Relaxed structures: Fm-3m BaO(100) on Pbca ZnSb(100)

4 cells of BaO(100) on 1 of ZnSb(100), with [01-1] along [010]; the film is strained by +3.8% and −1.4% in the plane and −0.6% along its normal. The learned potential PET-MAD placed the film on the substrate, for up to three pairs of terminations. DFT then relaxed up to 6 Å on each side of the interface, with the rest of the substrate held and the rest of the film rigid, and the same atoms of each slab alone.

The interface (28 Ba, 28 O, 32 Sb and 32 Zn atoms), relaxed in r2SCAN+rVV10:
120
Lattice="7.6915 0 0 0 8.0971 0 0 0 57.6" pbc="T T F"
Sb 7.013 0.849 7.24
Sb 4.516 4.879 7.232
Zn 0.891 2.4 8.558
Zn 2.954 6.443 8.552
Zn 5.024 1.188 8.899
Zn 6.511 5.238 8.888
Sb 3.299 3.208 9.194
Sb 0.543 7.261 9.189
Sb 7.036 3.211 10.626
Sb 4.499 7.255 10.627
Zn 0.803 1.007 11.288
Zn 3.041 5.053 11.29
Zn 4.645 3.007 11.744
Zn 6.894 7.056 11.74
Sb 3.206 0.886 12.4
Sb 0.639 4.934 12.4
Sb 7.052 0.886 13.734
Sb 4.485 4.934 13.734
Zn 0.808 3.025 14.374
Zn 3.038 7.073 14.374
Zn 4.654 1.024 14.856
Zn 6.884 5.072 14.856
Sb 3.206 3.163 15.497
Sb 0.639 7.211 15.497
Sb 7.052 3.163 16.831
Sb 4.485 7.211 16.831
Zn 0.808 1.024 17.471
Zn 3.038 5.072 17.471
Zn 4.654 3.025 17.953
Zn 6.884 7.073 17.953
Sb 3.206 0.886 18.594
Sb 0.639 4.934 18.594
Sb 7.052 0.886 19.928
Sb 4.485 4.934 19.928
Zn 0.808 3.025 20.569
Zn 3.038 7.073 20.569
Zn 4.654 1.024 21.05
Zn 6.884 5.072 21.05
Sb 3.206 3.163 21.691
Sb 0.639 7.211 21.691
Sb 7.052 3.163 23.025
Sb 4.485 7.211 23.025
Zn 0.808 1.024 23.666
Zn 3.038 5.072 23.666
Zn 4.654 3.025 24.147
Zn 6.884 7.073 24.147
Sb 3.206 0.886 24.788
Sb 0.639 4.934 24.788
Sb 7.018 0.87 26.099
Sb 4.479 4.973 26.084
Zn 0.701 3.013 26.765
Zn 3.05 7.076 26.795
Zn 6.875 5.071 27.19
Zn 4.633 1.027 27.269
Sb 3.125 3.284 27.846
Sb 0.652 7.259 27.889
Sb 7.173 3.392 29.301
Sb 4.448 7.19 29.349
Zn 1.126 1.305 29.459
Zn 4.83 2.461 29.738
Zn 2.655 5.201 29.833
Zn 6.905 6.261 30.018
Sb 3.178 0.991 31.032
Sb 0.743 4.948 31.757
O 1.001 5.451 33.828
Ba 6.645 7.366 33.92
Ba 2.834 3.045 33.986
Ba 6.539 3.102 33.984
Ba 2.964 7.222 33.99
O 0.82 1.31 34.207
O 4.773 5.308 34.18
O 4.795 1.22 34.261
O 2.803 3.207 36.634
O 6.704 7.221 36.629
Ba 0.893 1.163 36.719
O 6.693 3.241 36.676
Ba 0.898 5.224 36.666
Ba 4.762 5.21 36.707
O 2.816 7.232 36.684
Ba 4.747 1.149 36.783
O 0.904 1.177 39.463
O 4.75 1.177 39.463
Ba 2.827 3.201 39.463
Ba 6.672 3.201 39.463
O 0.904 5.225 39.463
O 4.75 5.225 39.463
Ba 2.827 7.249 39.463
Ba 6.672 7.249 39.463
Ba 0.904 1.177 42.204
Ba 4.75 1.177 42.204
O 2.827 3.201 42.204
O 6.672 3.201 42.204
Ba 0.904 5.225 42.204
Ba 4.75 5.225 42.204
O 2.827 7.249 42.204
O 6.672 7.249 42.204
O 0.904 1.177 44.945
O 4.75 1.177 44.945
Ba 2.827 3.201 44.945
Ba 6.672 3.201 44.945
O 0.904 5.225 44.945
O 4.75 5.225 44.945
Ba 2.827 7.249 44.945
Ba 6.672 7.249 44.945
Ba 0.908 1.18 47.702
Ba 4.754 1.18 47.702
Ba 0.908 5.228 47.702
Ba 4.754 5.228 47.702
O 2.816 3.201 47.762
O 6.662 3.201 47.762
O 2.816 7.25 47.762
O 6.662 7.25 47.762
O 0.896 1.166 50.273
O 4.742 1.166 50.273
O 0.896 5.214 50.273
O 4.742 5.214 50.273
Ba 2.826 3.199 50.401
Ba 6.671 3.199 50.401
Ba 2.826 7.247 50.401
Ba 6.671 7.247 50.401

The strained slab of Fm-3m BaO(100) alone (28 Ba and 28 O atoms), relaxed in r2SCAN+rVV10:
56
Lattice="7.6915 0 0 0 8.0971 0 0 0 30.24" pbc="T T F"
Ba 2.813 3.205 6.931
Ba 6.658 3.197 6.931
Ba 6.657 7.247 6.931
Ba 2.812 7.252 6.932
O 0.893 1.14 7.059
O 4.739 1.139 7.06
O 0.892 5.187 7.059
O 4.736 5.189 7.059
Ba 0.89 1.178 9.63
Ba 4.734 1.18 9.632
O 2.81 3.203 9.555
O 6.655 3.199 9.555
Ba 0.888 5.227 9.631
Ba 4.734 5.227 9.631
O 2.812 7.248 9.556
O 6.657 7.25 9.554
O 0.892 1.178 12.387
O 4.738 1.178 12.387
Ba 2.815 3.202 12.387
Ba 6.661 3.202 12.387
O 0.892 5.226 12.387
O 4.738 5.226 12.387
Ba 2.815 7.251 12.387
Ba 6.661 7.251 12.387
Ba 0.892 1.178 15.128
Ba 4.738 1.178 15.128
O 2.815 3.202 15.128
O 6.661 3.202 15.128
Ba 0.892 5.226 15.128
Ba 4.738 5.226 15.128
O 2.815 7.251 15.128
O 6.661 7.251 15.128
O 0.892 1.178 17.869
O 4.738 1.178 17.869
Ba 2.815 3.202 17.869
Ba 6.661 3.202 17.869
O 0.892 5.226 17.869
O 4.738 5.226 17.869
Ba 2.815 7.251 17.869
Ba 6.661 7.251 17.869
Ba 0.897 1.181 20.627
Ba 4.743 1.181 20.627
Ba 0.897 5.229 20.627
Ba 4.743 5.229 20.627
O 2.805 3.203 20.686
O 6.65 3.203 20.686
O 2.805 7.251 20.686
O 6.65 7.251 20.686
O 0.885 1.167 23.198
O 4.731 1.167 23.198
O 0.885 5.215 23.198
O 4.731 5.215 23.198
Ba 2.814 3.2 23.326
Ba 6.66 3.2 23.326
Ba 2.814 7.249 23.326
Ba 6.66 7.249 23.326
